Relaxed crystal structures

Y3Sb2Te3 (I4/mmm), relaxed in r2SCAN+rVV10:
{"group": "I4/mmm", "cell": {"a": 4.277, "c": 26.112}, "sites": [["Sb", "4d", 0, 0.5, 0.25], ["Y", "2a", 0, 0, 0], ["Te", "2b", 0, 0, 0.5], ["Te", "4e", 0, 0, 0.1175], ["Y", "4e", 0, 0, 0.3415]]}

Lu3Sb2Te3 (I4/mmm), relaxed in r2SCAN+rVV10:
{"group": "I4/mmm", "cell": {"a": 4.215, "c": 25.637}, "sites": [["Sb", "4d", 0, 0.5, 0.25], ["Lu", "2a", 0, 0, 0], ["Te", "2b", 0, 0, 0.5], ["Te", "4e", 0, 0, 0.1172], ["Lu", "4e", 0, 0, 0.3404]]}

Y4Sb3Te3 (P4mm), relaxed in r2SCAN+rVV10:
{"group": "P4mm", "cell": {"a": 4.298, "c": 15.96}, "sites": [["Sb", "2c", 0.5, 0, 0], ["Y", "1a", 0, 0, 0.1498], ["Te", "1b", 0.5, 0.5, 0.2177], ["Y", "1b", 0.5, 0.5, 0.4122], ["Te", "1a", 0, 0, 0.3968], ["Y", "1a", 0, 0, 0.5972], ["Sb", "1b", 0.5, 0.5, 0.6034], ["Te", "1a", 0, 0, 0.7874], ["Y", "1b", 0.5, 0.5, 0.8475]]}

Y3Sb2Te3 (I4/mmm), no spin, relaxed in r2SCAN+rVV10:
{"group": "I4/mmm", "cell": {"a": 4.282, "c": 26.071}, "sites": [["Y", "2a", 0, 0, 0], ["Y", "4e", 0, 0, 0.3412], ["Sb", "4d", 0, 0.5, 0.25], ["Te", "2b", 0, 0, 0.5], ["Te", "4e", 0, 0, 0.1175]]}

La3Sb2Te3 (I4/mmm), relaxed in r2SCAN+rVV10:
{"group": "I4/mmm", "cell": {"a": 4.468, "c": 26.714}, "sites": [["La", "2a", 0, 0, 0], ["La", "4e", 0, 0, 0.3441], ["Sb", "4d", 0, 0.5, 0.25], ["Te", "2b", 0, 0, 0.5], ["Te", "4e", 0, 0, 0.1192]]}

Y2SbTe3 (P-4m2), relaxed in r2SCAN+rVV10:
{"group": "P-4m2", "cell": {"a": 4.334, "c": 9.069}, "sites": [["Sb", "1a", 0, 0, 0], ["Te", "1b", 0.5, 0.5, 0], ["Y", "2g", 0, 0.5, 0.2743], ["Te", "2g", 0, 0.5, 0.6264]]}

Y4Sb3Te5 (P-4m2), relaxed in r2SCAN+rVV10:
{"group": "P-4m2", "cell": {"a": 4.293, "c": 18.335}, "sites": [["Sb", "1a", 0, 0, 0], ["Te", "1b", 0.5, 0.5, 0], ["Sb", "1c", 0.5, 0.5, 0.5], ["Sb", "1d", 0, 0, 0.5], ["Y", "2g", 0, 0.5, 0.1376], ["Te", "2g", 0, 0.5, 0.3113], ["Y", "2g", 0, 0.5, 0.6378], ["Te", "2g", 0, 0.5, 0.8137]]}

Y4Sb3Te5 (P-42m), relaxed in r2SCAN+rVV10:
{"group": "P-42m", "cell": {"a": 6.069, "c": 9.179}, "sites": [["Te", "1a", 0, 0, 0], ["Sb", "1d", 0.5, 0.5, 0], ["Sb", "2e", 0.5, 0, 0], ["Y", "4n", 0.2528, 0.2528, 0.2753], ["Te", "4n", 0.2489, 0.2489, 0.6248]]}

Y4Sb3Te5 (Pmm2), relaxed in r2SCAN+rVV10:
{"group": "Pmm2", "cell": {"a": 4.297, "b": 8.568, "c": 9.191}, "sites": [["Y", "1a", 0, 0, 0], ["Y", "1b", 0, 0.5, 0.0002], ["Y", "2h", 0.5, 0.2479, 0.4489], ["Sb", "1c", 0.5, 0, 0.7248], ["Sb", "2g", 0, 0.2417, 0.7234], ["Te", "1a", 0, 0, 0.347], ["Te", "1b", 0, 0.5, 0.3512], ["Te", "1d", 0.5, 0.5, 0.7258], ["Te", "2h", 0.5, 0.2513, 0.0998]]}
